Relaxed structures: Fm-3m TbTe(100) on Im-3m V(100)

1 cell of TbTe(100) on 2 of V(100), with [01-1] along [01-1]; the film is strained by −3.0% and −3.0% in the plane and +0.6% along its normal. The learned potential PET-MAD placed the film on the substrate, for up to three pairs of terminations. DFT then relaxed up to 6 Å on each side of the interface, with the rest of the substrate held and the rest of the film rigid, and the same atoms of each slab alone.

The interface (4 Tb, 4 Te and 16 V atoms), relaxed in r2SCAN+rVV10:
24
Lattice="2.9789 2.9789 0 -2.9789 2.9789 0 0 0 35.84" pbc="T T F"
V -1.492 4.461 6.759
V 1.487 4.461 6.759
V -0.001 2.973 8.095
V -0.001 5.952 8.095
V -1.49 4.466 9.594
V 1.489 4.466 9.594
V 0 2.977 11.119
V 0 5.956 11.119
V 1.489 1.49 12.548
V -1.49 1.49 12.56
V -0.001 0.005 14.069
V -0.001 2.983 14.069
V -1.492 1.497 15.525
V 1.487 1.497 15.582
V -0.005 0.011 16.876
V -0.005 2.99 16.876
Te -1.494 1.501 18.723
Tb 1.485 1.502 19.416
Tb -1.495 1.504 21.878
Te 1.484 1.505 22.564
Te -1.494 1.505 25.154
Tb 1.487 1.504 25.945
Tb -1.496 1.507 28.202
Te 1.484 1.509 29.057

The strained slab of Fm-3m TbTe(100) alone (4 Tb and 4 Te atoms), relaxed in r2SCAN+rVV10:
8
Lattice="2.9789 2.9789 0 -2.9789 2.9789 0 0 0 24" pbc="T T F"
Te -1.497 1.517 6.85
Tb 1.481 1.517 7.659
Tb -1.497 1.517 9.999
Te 1.482 1.517 10.704
Te -1.498 1.519 13.277
Tb 1.482 1.517 14.068
Tb -1.5 1.521 16.325
Te 1.48 1.523 17.18
